Relaxed point defects in La3Ga5O12 (Ia-3d)

Each is one defect in a periodic cell, named by the atoms that it adds and removes. Nearby atoms may have rearranged, and its site needn't be the most stable one. Unless it was free, the lattice is the bulk crystal's, which may come from another functional.

One interstitial P atom (Ga20La12O48P, charge -2, atomic moments summing to 0.7 μB), loosely relaxed in r2SCAN:
81
Lattice="6.3306 6.3306 -6.3306 6.3306 6.3306 6.3306 6.3306 -6.3306 -6.3306" pbc="T T T"
O 12.571 0.685 -11.039
Ga 11.409 -0.55 -9.958
P 10.652 1.408 -9.123
O 13.982 2.545 -9.105
O 9.858 0.582 -7.971
Ga 12.543 3.079 -7.98
O 8.881 3.538 -7.591
O 7.036 -4.391 -6.838
O 8.054 -0.466 -6.834
O 13.277 4.433 -6.766
O 12.019 1.884 -6.607
Ga 9.491 -1.528 -6.359
Ga 9.585 4.748 -6.358
La 15.769 4.735 -6.408
Ga 12.62 0.01 -6.336
La 9.32 1.616 -6.037
O 6.885 1.943 -5.871
O 8.293 5.923 -5.793
O 14.56 6.755 -5.72
O 10.774 -0.412 -5.586
O 15.156 2.718 -5.076
O 8.886 -2.766 -5.046
O 10.199 3.624 -4.998
La 6.363 -3.134 -4.767
La 12.685 3.206 -4.768
Ga 6.284 3.329 -4.715
O 13.053 0.66 -4.455
O 12.338 5.737 -4.458
O 6.746 -0.582 -4.447
O 16.087 4.886 -3.97
O 9.939 7.64 -3.824
O 9.121 1.292 -3.669
O 5.028 2.538 -3.554
O 7.719 3.782 -3.58
O 13.941 8.897 -3.568
Ga 9.498 -3.16 -3.188
La 11.104 -0.001 -3.159
La 4.789 0.07 -3.183
Ga 15.795 3.141 -3.188
La 7.954 6.366 -3.168
Ga 11.14 6.364 -3.181
Ga 7.907 -0.016 -3.121
Ga 9.547 3.215 -3.121
La 14.373 6.352 -3.115
O 5.153 -2.205 -2.81
O 11.375 2.556 -2.77
O 13.955 3.849 -2.782
O 9.114 -1.3 -2.547
O 2.766 1.318 -2.537
O 9.946 5.085 -2.523
O 12.304 6.997 -1.871
O 6.755 0.667 -1.847
O 6.099 5.594 -1.825
La 6.351 3.2 -1.586
Ga 12.661 3.242 -1.603
La 12.672 9.476 -1.574
O 8.86 2.807 -1.292
O 3.787 3.601 -1.316
O 10.148 9.088 -1.322
O 10.8 0.404 -0.678
O 8.202 6.745 -0.65
O 4.51 -0.355 -0.636
O 11.976 4.484 -0.403
Ga 6.36 0.005 -0.006
La 3.185 1.609 -0.009
Ga 9.537 1.604 -0.02
La 9.491 4.775 -0.026
Ga 12.619 6.344 0.018
Ga 9.49 7.916 -0.036
O 11.988 10.839 0.281
O 5.696 1.896 0.385
O 6.973 4.473 0.44
O 10.785 6.742 0.623
O 10.219 2.862 1.165
Ga 6.307 3.178 1.584
O 9.096 5.09 2.499
O 5.034 3.807 2.794
Ga 9.458 3.315 3.126
Ga 7.921 6.382 3.129
O 6.773 5.689 4.416
Ga 6.432 6.378 6.202

One interstitial P atom (Ga20La12O48P, atomic moments summing to 0.6 μB), loosely relaxed in r2SCAN:
81
Lattice="6.3306 6.3306 -6.3306 6.3306 6.3306 6.3306 6.3306 -6.3306 -6.3306" pbc="T T T"
Ga 12.647 -0.003 -12.645
O 12.257 0.636 -10.815
Ga 11.04 -0.015 -9.586
Ga 9.578 3.072 -9.485
O 13.993 2.536 -9.096
O 9.899 1.26 -8.849
Ga 12.706 3.161 -7.906
O 8.847 3.543 -7.615
O 8.163 -0.379 -6.992
O 6.955 -4.48 -6.757
O 11.927 1.941 -6.728
O 13.32 4.499 -6.746
Ga 12.38 -0.037 -6.552
Ga 9.412 -1.601 -6.365
La 9.424 1.599 -6.292
La 15.807 4.729 -6.322
Ga 9.474 4.753 -6.35
O 6.947 1.868 -5.917
O 10.691 -0.406 -5.707
O 8.202 5.952 -5.72
O 14.523 6.73 -5.699
O 15.192 2.746 -5.062
O 8.844 -2.773 -5.044
O 10.042 3.587 -5.019
La 6.348 -3.18 -4.761
La 12.434 3.464 -4.757
Ga 6.295 3.165 -4.745
O 6.775 -0.656 -4.471
O 12.239 5.822 -4.45
O 9.103 1.296 -3.792
O 12.925 1.415 -3.812
O 16.182 5.023 -3.836
O 9.894 7.661 -3.808
O 4.997 2.521 -3.57
O 7.592 3.799 -3.558
O 13.959 8.838 -3.553
Ga 9.512 -3.145 -3.175
La 4.825 -0.014 -3.185
Ga 7.939 -0.015 -3.171
Ga 15.769 3.13 -3.177
La 7.935 6.333 -3.194
La 14.235 6.34 -3.157
La 11.078 0.042 -3.104
Ga 9.433 3.179 -3.127
Ga 11.049 6.387 -3.121
O 5.112 -2.584 -2.78
O 13.922 3.839 -2.788
O 11.212 2.63 -2.666
O 9.89 5.047 -2.562
O 9.126 -1.289 -2.528
O 2.857 1.213 -2.413
O 5.883 5.67 -1.956
O 6.751 0.642 -1.887
O 12.254 6.979 -1.848
La 6.312 3.137 -1.596
Ga 12.639 3.144 -1.607
La 12.644 9.472 -1.583
O 8.792 2.765 -1.28
O 3.755 3.565 -1.319
O 10.183 9.138 -1.303
O 8.432 6.708 -0.899
O 10.779 0.376 -0.656
O 4.483 -0.434 -0.629
O 12.036 4.453 -0.387
Ga 6.346 0.042 -0.026
La 3.192 1.582 0.017
Ga 9.485 1.576 -0.023
La 9.52 4.732 -0.03
Ga 12.654 6.311 -0.001
Ga 9.566 7.902 -0.042
O 6.988 4.373 0.323
O 5.677 1.867 0.377
O 12.008 10.793 0.41
O 10.828 6.71 0.662
O 10.163 2.717 1.272
P 7.383 6.803 1.497
Ga 6.353 3.148 1.573
O 9.302 4.865 2.649
O 5.055 3.823 2.744
Ga 8.147 6.056 3.475
O 6.726 5.614 4.52

One interstitial P atom (Ga20La12O48P, charge +2, atomic moments summing to 0.7 μB), loosely relaxed in r2SCAN:
81
Lattice="6.3306 6.3306 -6.3306 6.3306 6.3306 6.3306 6.3306 -6.3306 -6.3306" pbc="T T T"
O 12.216 0.654 -10.723
Ga 11.042 -0.089 -9.485
Ga 9.559 2.963 -9.485
Ga 15.768 3.193 -9.452
Ga 9.461 -3.166 -9.45
O 13.913 2.556 -9.124
O 9.909 1.212 -8.808
Ga 12.631 3.25 -7.965
O 8.868 3.604 -7.705
O 8.185 -0.358 -6.934
O 11.989 1.972 -6.771
O 6.909 -4.48 -6.675
O 13.285 4.472 -6.74
Ga 12.586 0.196 -6.57
Ga 9.598 4.748 -6.36
Ga 9.5 -1.524 -6.303
Ga 6.342 0.054 -6.316
La 9.441 1.617 -6.323
La 15.767 4.752 -6.313
Ga 18.704 6.388 -6.181
O 8.215 5.964 -5.956
O 6.967 1.918 -5.922
O 10.833 -0.325 -5.735
O 14.437 6.746 -5.64
O 10.137 3.55 -5.062
O 8.836 -2.691 -5.004
O 15.149 2.727 -5.009
La 6.338 -3.095 -4.768
Ga 6.275 3.154 -4.701
La 12.657 3.211 -4.745
O 6.666 -0.604 -4.454
O 12.258 5.669 -4.467
O 9.072 1.292 -3.819
O 16.172 5.002 -3.787
O 9.862 7.627 -3.789
O 7.604 3.815 -3.567
O 5.012 2.511 -3.481
O 13.974 8.8 -3.482
Ga 7.859 0.02 -3.163
La 11.024 -0.007 -3.167
La 4.649 0.069 -3.197
Ga 9.456 3.131 -3.218
La 7.918 6.321 -3.241
Ga 11.084 6.348 -3.203
La 14.202 6.282 -3.113
O 4.96 -2.488 -2.809
O 11.367 2.483 -2.797
O 13.939 3.789 -2.767
O 9.894 5.012 -2.673
O 9.078 -1.252 -2.526
O 2.757 1.379 -2.319
O 6.68 0.673 -1.886
O 5.953 5.65 -1.89
O 12.227 6.991 -1.88
Ga 12.68 3.097 -1.595
La 6.323 3.165 -1.566
La 12.573 9.513 -1.511
O 8.79 2.79 -1.32
O 10.071 9.122 -1.281
O 3.83 3.635 -1.25
O 8.197 6.693 -0.753
O 4.516 -0.36 -0.627
O 10.608 0.46 -0.558
O 12.092 4.471 -0.458
La 9.738 4.754 -0.281
Ga 6.332 -0.007 -0.025
Ga 9.45 7.9 -0.002
Ga 9.342 1.637 0.052
La 3.24 1.684 0.1
O 5.704 1.893 0.395
O 11.902 10.779 0.526
O 10.834 6.794 0.581
O 7.066 4.493 0.719
O 10.07 2.823 1.306
O 6.881 6.785 1.643
Ga 6.275 2.992 1.719
O 9.07 5.329 1.947
P 7.523 5.383 2.072
O 4.972 3.739 2.794
Ga 8.077 6.136 4.431
O 6.329 5.726 4.739

One interstitial P atom (Ga20La12O48P, charge +4, atomic moments summing to 0.7 μB), loosely relaxed in r2SCAN:
81
Lattice="6.3306 6.3306 -6.3306 6.3306 6.3306 6.3306 6.3306 -6.3306 -6.3306" pbc="T T T"
O 12.082 1.091 -9.831
O 14.128 2.563 -9.147
O 11.095 3.189 -8.947
Ga 10.799 -0.998 -8.716
P 11.412 1.718 -8.611
O 10.089 0.87 -8.469
Ga 13.498 4.1 -8.335
O 10.119 -2.474 -7.699
O 8.783 3.558 -7.677
O 12.049 1.683 -7.216
O 8.123 -0.368 -6.983
O 6.946 -4.452 -6.706
O 13.454 4.554 -6.591
Ga 9.511 4.77 -6.419
Ga 12.671 6.349 -6.298
Ga 9.403 -1.494 -6.237
La 9.243 1.625 -6.169
La 15.949 4.804 -6.229
O 6.875 1.915 -5.908
O 8.201 6.001 -5.771
O 10.774 -0.325 -5.722
O 14.575 6.794 -5.681
O 8.863 -2.772 -5.061
O 15.156 2.718 -5.106
O 10.161 3.586 -5.116
La 12.637 3.133 -4.909
La 6.364 -3.084 -4.813
Ga 6.328 3.249 -4.716
O 13.019 0.664 -4.567
O 6.705 -0.586 -4.542
O 12.275 5.678 -4.483
O 9.915 7.584 -3.882
O 9.091 1.316 -3.801
O 16.146 4.946 -3.834
O 7.699 3.806 -3.595
O 5.035 2.628 -3.5
O 13.921 8.818 -3.535
Ga 15.684 3.085 -3.286
La 11.038 0 -3.21
Ga 7.881 0.063 -3.238
La 4.769 0.184 -3.244
Ga 9.572 3.213 -3.196
La 7.924 6.315 -3.201
Ga 11.079 6.309 -3.21
La 14.193 6.313 -3.227
Ga 9.604 9.403 -3.225
O 11.38 2.494 -2.871
O 13.885 3.769 -2.874
O 9.9 5.041 -2.555
O 8.968 -1.294 -2.484
O 2.734 1.347 -2.527
O 6.736 0.626 -1.884
O 12.248 6.987 -1.917
O 6.133 5.4 -1.763
Ga 12.628 3.147 -1.653
La 12.594 9.478 -1.568
La 6.596 3.003 -1.542
O 8.981 2.751 -1.322
O 10.157 9.154 -1.305
O 4.483 -0.394 -0.721
O 8.2 6.683 -0.681
O 10.894 0.434 -0.6
O 12.017 4.439 -0.448
La 9.564 4.765 -0.073
Ga 12.598 6.344 -0.074
Ga 9.471 7.916 -0.093
La 3.204 1.626 -0.042
Ga 9.571 1.608 0.035
Ga 6.404 6.148 0.04
O 5.665 1.848 0.391
O 12.112 10.919 0.428
O 7.069 4.372 0.489
O 10.785 6.763 0.59
O 10.089 2.826 1.356
Ga 6.289 3.119 1.588
O 9.163 5.177 2.488
O 5.016 3.816 2.743
Ga 9.213 3.408 3.046
Ga 7.906 6.427 3.052
O 6.745 5.683 4.293
Ga 6.461 6.313 6.049

One interstitial Ni atom (Ga20La12NiO48, charge +2, atomic moments summing to 1.9 μB), loosely relaxed in r2SCAN:
81
Lattice="6.3306 6.3306 -6.3306 6.3306 6.3306 6.3306 6.3306 -6.3306 -6.3306" pbc="T T T"
O 12.11 0.359 -10.733
Ni 11.461 1.943 -9.876
Ga 11.04 -0.461 -9.38
O 13.655 2.407 -9.234
O 10.002 1.094 -8.872
Ga 12.656 3.209 -7.879
O 8.868 3.579 -7.644
O 8.205 -0.422 -6.954
O 12.022 1.882 -6.737
O 13.307 4.481 -6.729
O 6.931 -4.389 -6.619
Ga 9.607 -1.546 -6.413
La 9.51 1.586 -6.33
La 15.808 4.732 -6.349
Ga 9.488 4.767 -6.32
Ga 12.659 6.339 -6.306
O 7.001 1.909 -5.979
O 10.833 -0.364 -5.708
O 8.176 5.952 -5.699
O 14.548 6.727 -5.668
O 9.04 -2.724 -5.053
O 15.149 2.725 -5.069
O 10.124 3.567 -5.052
La 6.718 -2.693 -4.887
Ga 6.338 3.151 -4.746
La 12.644 3.172 -4.739
O 6.744 -0.422 -4.475
O 13.03 0.663 -4.458
O 12.26 5.699 -4.459
O 9.125 1.322 -3.796
O 16.101 4.881 -3.848
O 9.869 7.649 -3.807
O 5.046 2.517 -3.556
O 7.634 3.786 -3.559
O 13.998 8.875 -3.556
La 11.068 0.011 -3.169
La 4.747 0.077 -3.177
Ga 9.509 3.184 -3.171
La 7.903 6.31 -3.179
Ga 11.068 6.347 -3.18
La 14.225 6.318 -3.171
Ga 7.942 0.078 -3.119
O 4.995 -2.539 -2.799
O 11.345 2.52 -2.766
O 13.921 3.761 -2.758
O 9.044 -1.344 -2.595
O 2.757 1.3 -2.504
O 9.89 5.05 -2.541
O 12.263 7.042 -1.918
O 6.725 0.628 -1.842
O 5.991 5.566 -1.809
La 6.396 3.111 -1.56
Ga 12.618 3.154 -1.579
La 12.666 9.548 -1.565
O 8.902 2.768 -1.251
O 3.836 3.561 -1.343
O 10.071 9.101 -1.345
O 4.454 -0.392 -0.652
O 8.195 6.699 -0.664
O 10.791 0.38 -0.643
O 12.005 4.551 -0.467
Ga 12.624 6.46 -0.081
Ga 12.634 0.009 0.008
La 3.18 1.576 -0.014
Ga 9.528 1.569 0.032
La 9.517 4.756 -0.028
Ga 6.363 6.327 0.022
Ga 9.464 7.907 -0.037
O 5.692 1.862 0.428
O 7.014 4.448 0.417
O 12.005 10.764 0.391
O 10.793 6.763 0.601
O 10.216 2.715 1.391
Ga 6.363 3.164 1.578
O 9.079 5.137 2.481
O 5.102 3.827 2.777
Ga 3.315 3.166 3.128
Ga 9.433 9.423 3.141
Ga 9.338 3.392 3.161
Ga 7.875 6.389 3.165
O 6.724 5.738 4.471

One interstitial Ni atom (Ga20La12NiO48, charge +4), loosely relaxed in r2SCAN:
81
Lattice="6.3306 6.3306 -6.3306 6.3306 6.3306 6.3306 6.3306 -6.3306 -6.3306" pbc="T T T"
O 12.122 0.842 -10.493
O 13.635 2.289 -8.952
O 11.318 3.286 -9.039
Ga 10.696 -0.923 -8.784
Ni 11.858 1.436 -8.757
O 10.092 0.876 -8.61
Ga 12.758 3.447 -7.807
O 8.873 3.539 -7.678
O 8.17 -0.395 -6.919
O 11.985 1.938 -6.864
O 6.968 -4.473 -6.731
O 13.37 4.602 -6.632
Ga 9.518 4.759 -6.395
La 15.879 4.78 -6.336
Ga 9.471 -1.504 -6.183
La 9.399 1.612 -6.234
O 6.933 1.886 -5.907
O 8.212 5.986 -5.775
O 10.819 -0.321 -5.658
O 14.552 6.78 -5.687
O 15.115 2.715 -5.156
O 10.12 3.603 -5.052
O 8.88 -2.815 -5.018
La 6.333 -3.159 -4.818
Ga 6.319 3.203 -4.743
La 12.609 3.197 -4.734
O 13.061 0.686 -4.453
O 12.262 5.733 -4.464
O 6.689 -0.685 -4.437
O 16.094 4.871 -3.893
O 9.08 1.285 -3.779
O 9.873 7.647 -3.82
O 7.633 3.808 -3.556
O 13.982 8.861 -3.563
O 5.019 2.599 -3.522
Ga 15.683 3.056 -3.351
La 4.776 0.171 -3.274
La 7.953 6.247 -3.318
Ga 7.915 -0.041 -3.18
La 11.072 0.021 -3.154
Ga 9.533 3.172 -3.166
Ga 11.079 6.357 -3.161
La 14.214 6.372 -3.233
O 11.361 2.51 -2.796
O 13.916 3.775 -2.799
O 9.058 -1.384 -2.571
O 9.916 5.038 -2.55
O 2.761 1.355 -2.515
O 6.736 0.622 -1.881
O 5.999 5.997 -1.86
O 12.289 6.995 -1.897
La 6.533 3.009 -1.574
Ga 12.636 3.158 -1.601
La 12.663 9.485 -1.566
O 10.122 9.118 -1.361
O 8.927 2.752 -1.297
O 3.931 3.923 -1.334
O 4.483 -0.404 -0.72
O 8.196 6.683 -0.656
O 10.847 0.423 -0.611
O 12.014 4.457 -0.425
La 3.194 1.611 -0.061
La 9.55 4.774 -0.067
Ga 9.477 7.899 -0.108
Ga 6.323 0.064 0.032
Ga 12.648 6.331 -0.033
Ga 9.558 1.604 0.057
Ga 6.422 6.306 0.12
O 6.988 4.444 0.349
O 5.668 1.889 0.393
O 12.076 10.86 0.407
O 10.809 6.772 0.59
O 10.095 2.84 1.342
Ga 6.363 3.178 1.557
O 9.169 5.143 2.527
O 5.109 3.838 2.742
Ga 3.348 3.173 3.101
Ga 9.366 3.339 3.096
Ga 7.923 6.378 3.152
O 6.754 5.673 4.395
Ga 6.383 6.32 6.17

One interstitial Ni atom (Ga20La12NiO48), loosely relaxed in r2SCAN:
81
Lattice="6.3306 6.3306 -6.3306 6.3306 6.3306 6.3306 6.3306 -6.3306 -6.3306" pbc="T T T"
Ga 12.653 0.005 -12.654
O 12.204 0.536 -10.758
Ni 10.423 1.816 -10.19
Ga 11.158 -0.366 -9.428
O 13.973 2.53 -9.11
O 10.057 0.907 -8.599
Ga 12.684 3.191 -7.916
O 8.808 3.625 -7.542
O 8.211 -0.38 -6.957
O 6.958 -4.446 -6.7
O 12.078 1.874 -6.732
O 13.322 4.464 -6.698
Ga 9.52 -1.558 -6.357
Ga 6.36 0.034 -6.357
La 9.528 1.574 -6.319
La 15.808 4.723 -6.33
Ga 9.51 4.795 -6.264
Ga 12.667 6.329 -6.325
O 6.989 1.881 -5.947
O 10.828 -0.396 -5.707
O 8.203 5.977 -5.67
O 14.535 6.756 -5.744
O 8.892 -2.741 -5.05
O 15.176 2.722 -5.034
O 10.167 3.575 -5.032
La 6.435 -3.039 -4.762
Ga 6.357 3.162 -4.748
La 12.675 3.174 -4.739
O 6.75 -0.585 -4.478
O 13.047 0.664 -4.458
O 12.304 5.709 -4.457
O 16.2 4.908 -3.852
O 9.121 1.297 -3.817
O 9.917 7.644 -3.807
O 5.065 2.53 -3.554
O 7.656 3.817 -3.592
O 13.856 8.933 -3.501
Ga 9.492 -3.153 -3.167
Ga 7.927 0.02 -3.168
La 11.077 -0.007 -3.18
La 4.784 0.058 -3.179
Ga 9.51 3.18 -3.194
La 7.929 6.368 -3.178
Ga 11.114 6.353 -3.177
La 14.304 6.372 -3.169
O 11.366 2.539 -2.754
O 13.958 3.8 -2.766
O 5.125 -2.358 -2.741
O 9.08 -1.293 -2.53
O 2.778 1.319 -2.5
O 9.913 5.061 -2.549
O 6.738 0.631 -1.869
O 12.296 6.999 -1.891
O 6.076 5.549 -1.835
La 6.381 3.118 -1.576
Ga 12.663 3.182 -1.572
La 12.573 9.489 -1.552
O 8.839 2.766 -1.368
O 3.826 3.585 -1.311
O 10.111 9.093 -1.294
O 10.796 0.315 -0.71
O 4.463 -0.37 -0.613
O 8.218 6.708 -0.645
O 12.076 4.534 -0.436
Ga 9.517 1.539 -0.144
La 9.554 4.747 -0.068
La 3.177 1.615 -0.003
Ga 6.367 6.318 0.012
Ga 9.493 7.896 0.002
O 5.684 1.878 0.406
O 7.003 4.448 0.427
O 12.025 10.785 0.408
O 10.811 6.731 0.621
O 10.423 2.778 0.912
Ga 6.277 3.193 1.588
O 9.075 5.145 2.5
O 4.992 3.837 2.776
Ga 7.885 6.416 3.185
Ga 9.48 9.462 3.166
Ga 9.276 3.476 3.31
O 6.743 5.708 4.465

One interstitial Ni atom (Ga20La12NiO48, charge +1, atomic moments summing to 1 μB), loosely relaxed in r2SCAN:
81
Lattice="6.3306 6.3306 -6.3306 6.3306 6.3306 6.3306 6.3306 -6.3306 -6.3306" pbc="T T T"
O 12.074 0.647 -10.677
Ga 11.117 -0.385 -9.351
O 13.961 2.552 -9.12
O 9.971 0.951 -8.67
Ga 12.674 3.165 -7.911
O 8.84 3.629 -7.515
O 8.207 -0.388 -6.942
O 6.938 -4.444 -6.681
O 12.051 1.857 -6.738
O 13.302 4.46 -6.718
Ga 9.526 -1.563 -6.339
La 9.514 1.574 -6.303
La 15.812 4.731 -6.331
Ga 12.669 6.327 -6.325
Ga 9.499 4.817 -6.226
O 6.98 1.888 -5.941
O 10.833 -0.396 -5.704
O 14.552 6.753 -5.739
O 8.173 6.003 -5.647
O 8.899 -2.742 -5.035
O 15.178 2.729 -5.037
O 10.159 3.576 -5.026
La 6.44 -3.02 -4.778
Ga 6.352 3.181 -4.748
La 12.662 3.162 -4.749
O 6.742 -0.6 -4.466
O 13.065 0.663 -4.457
O 12.283 5.697 -4.458
Ni 16.629 8.033 -4.021
O 9.124 1.287 -3.822
O 16.192 4.905 -3.833
O 9.897 7.648 -3.808
O 5.065 2.538 -3.552
O 7.64 3.837 -3.591
O 14.082 8.906 -3.519
Ga 7.944 0 -3.17
La 11.096 -0.027 -3.191
La 4.786 0.091 -3.192
Ga 9.498 3.186 -3.209
La 7.909 6.379 -3.168
Ga 11.093 6.361 -3.181
La 14.236 6.273 -3.122
Ga 3.085 -2.795 -2.95
O 5.043 -2.453 -2.75
O 11.352 2.526 -2.761
O 13.946 3.774 -2.761
O 9.891 5.074 -2.558
O 9.114 -1.305 -2.54
O 2.784 1.319 -2.487
O 6.749 0.619 -1.872
O 12.283 7.017 -1.897
O 6.068 5.556 -1.804
La 6.386 3.124 -1.558
Ga 12.636 3.164 -1.575
La 12.639 9.51 -1.554
O 8.813 2.785 -1.407
O 3.829 3.595 -1.308
O 10.143 9.107 -1.294
O 10.802 0.323 -0.727
O 8.216 6.738 -0.656
O 4.452 -0.366 -0.612
O 12.07 4.534 -0.444
Ga 9.482 1.533 -0.242
La 9.541 4.775 -0.091
Ga 12.641 0.022 -0.002
La 3.189 1.62 0.009
Ga 6.382 6.317 0.032
Ga 12.678 6.372 -0.021
Ga 9.506 7.911 -0.007
O 5.729 1.873 0.431
O 7.042 4.448 0.434
O 12.031 10.817 0.412
O 10.816 6.743 0.622
O 10.349 2.782 0.862
Ga 6.401 3.16 1.607
O 9.115 5.153 2.502
O 5.084 3.784 2.778
Ga 3.196 3.17 3.167
Ga 7.905 6.412 3.185
Ga 9.475 9.449 3.168
O 6.76 5.707 4.463

One interstitial Ni atom (Ga20La12NiO48, charge +3, atomic moments summing to 1 μB), loosely relaxed in r2SCAN:
81
Lattice="6.3306 6.3306 -6.3306 6.3306 6.3306 6.3306 6.3306 -6.3306 -6.3306" pbc="T T T"
O 12.136 0.787 -10.536
Ga 11.019 -0.407 -9.605
O 13.683 2.382 -8.977
O 10.083 1.151 -8.817
Ni 11.92 1.589 -8.766
Ga 12.758 3.578 -7.858
O 8.894 3.541 -7.662
O 8.193 -0.397 -6.966
O 11.973 2.021 -6.922
O 6.956 -4.466 -6.714
O 13.382 4.616 -6.586
Ga 9.517 -1.574 -6.363
Ga 9.52 4.749 -6.36
La 9.435 1.587 -6.277
La 15.839 4.752 -6.35
O 6.965 1.895 -5.935
O 10.82 -0.368 -5.735
O 8.187 5.947 -5.738
O 14.572 6.782 -5.65
O 15.139 2.724 -5.084
O 8.898 -2.771 -5.026
O 10.123 3.572 -5.034
La 6.404 -3.058 -4.828
Ga 6.341 3.17 -4.737
La 12.64 3.167 -4.74
O 6.704 -0.618 -4.476
O 13.021 0.656 -4.497
O 12.282 5.734 -4.427
O 16.073 4.889 -3.894
O 9.096 1.281 -3.805
O 9.873 7.646 -3.797
O 5.032 2.549 -3.559
O 7.637 3.794 -3.543
O 13.988 8.85 -3.532
Ga 7.898 0.009 -3.18
La 11.053 -0.005 -3.183
La 4.735 0.075 -3.217
Ga 9.515 3.15 -3.15
La 7.986 6.235 -3.243
La 14.229 6.341 -3.151
Ga 11.09 6.361 -3.147
O 5.064 -2.613 -2.782
O 11.361 2.493 -2.787
O 13.915 3.773 -2.794
O 9.018 -1.368 -2.559
O 2.739 1.29 -2.529
O 9.927 5.036 -2.534
O 6.718 0.628 -1.871
O 5.939 5.782 -1.908
O 12.276 7.016 -1.871
La 6.375 3.104 -1.574
Ga 12.635 3.149 -1.601
La 12.675 9.513 -1.561
O 8.892 2.758 -1.294
O 3.808 3.578 -1.334
O 10.103 9.109 -1.344
O 4.492 -0.403 -0.651
O 8.162 6.688 -0.665
O 10.832 0.397 -0.617
O 12.025 4.473 -0.437
Ga 9.455 7.901 -0.056
La 3.19 1.588 -0.031
Ga 9.545 1.604 0.031
La 9.521 4.754 -0.032
Ga 12.643 6.359 -0.025
Ga 6.353 0.093 0.063
Ga 6.373 6.248 0.05
O 5.688 1.886 0.422
O 6.992 4.427 0.384
O 12.049 10.875 0.472
O 10.784 6.75 0.596
O 10.155 2.818 1.325
Ga 6.376 3.16 1.592
O 9.107 5.079 2.497
O 5.094 3.829 2.765
Ga 3.31 3.178 3.105
Ga 9.438 3.259 3.113
Ga 7.898 6.346 3.114
Ga 9.427 9.413 3.136
O 6.727 5.678 4.398
Ga 6.382 6.331 6.185

One interstitial Al atom (AlGa20La12O48, charge +3), loosely relaxed in r2SCAN:
81
Lattice="6.3306 6.3306 -6.3306 6.3306 6.3306 6.3306 6.3306 -6.3306 -6.3306" pbc="T T T"
O 12.267 0.863 -10.795
Al 10.961 1.645 -10.003
O 11.305 3.264 -9.218
O 14.016 2.566 -9.116
O 10.035 0.841 -8.763
Ga 10.766 -0.91 -8.747
Ga 12.723 3.079 -7.904
O 10.183 -2.435 -7.708
O 8.866 3.597 -7.622
O 8.168 -0.374 -6.921
O 13.243 4.456 -6.789
O 7.014 -4.372 -6.743
O 12.061 1.817 -6.729
Ga 12.624 6.301 -6.354
Ga 6.339 -6.245 -6.329
La 9.479 1.61 -6.281
La 15.814 4.741 -6.341
Ga 9.493 4.807 -6.318
Ga 9.495 -1.48 -6.229
O 6.954 1.92 -5.917
O 10.823 -0.336 -5.681
O 8.218 6.021 -5.699
O 14.482 6.702 -5.708
O 15.128 2.718 -5.1
O 10.123 3.597 -5.062
O 8.981 -2.756 -5.035
La 6.65 -2.929 -4.85
La 12.619 3.182 -4.78
Ga 6.338 3.228 -4.722
O 12.216 5.701 -4.488
O 6.749 -0.575 -4.445
O 13.07 0.675 -4.44
O 16.143 4.912 -3.882
O 9.115 1.323 -3.804
O 9.883 7.649 -3.818
O 7.658 3.816 -3.555
O 5.039 2.595 -3.511
O 13.949 8.895 -3.502
Ga 15.711 3.107 -3.295
La 4.8 0.191 -3.228
Ga 9.518 3.203 -3.191
Ga 11.041 6.349 -3.177
La 14.158 6.317 -3.204
La 7.872 6.355 -3.203
Ga 7.958 0.027 -3.141
La 11.096 0.028 -3.149
Ga 9.56 9.486 -3.122
O 11.347 2.546 -2.788
O 13.916 3.82 -2.804
O 9.123 -1.284 -2.535
O 2.789 1.384 -2.497
O 9.875 5.054 -2.522
O 6.749 0.65 -1.869
O 12.254 6.999 -1.899
O 6.099 5.568 -1.785
Ga 12.624 3.195 -1.613
La 6.507 3.093 -1.528
La 12.614 9.539 -1.526
O 8.912 2.785 -1.275
O 10.162 9.112 -1.279
O 4.448 -0.39 -0.73
O 10.796 0.41 -0.624
O 8.239 6.685 -0.65
O 12 4.502 -0.413
Ga 9.438 1.524 -0.051
La 3.219 1.605 -0.023
La 9.547 4.767 -0.038
Ga 12.645 6.411 -0.038
Ga 9.495 7.9 -0.04
Ga 6.408 6.315 0.07
O 5.674 1.879 0.405
O 12.048 10.875 0.439
O 7.042 4.436 0.473
O 10.816 6.761 0.632
O 10.02 2.553 1.447
Ga 6.297 3.172 1.606
O 9.148 5.21 2.513
O 5.048 3.824 2.803
Ga 9.206 3.519 3.199
Ga 7.901 6.454 3.208
O 6.763 5.744 4.483
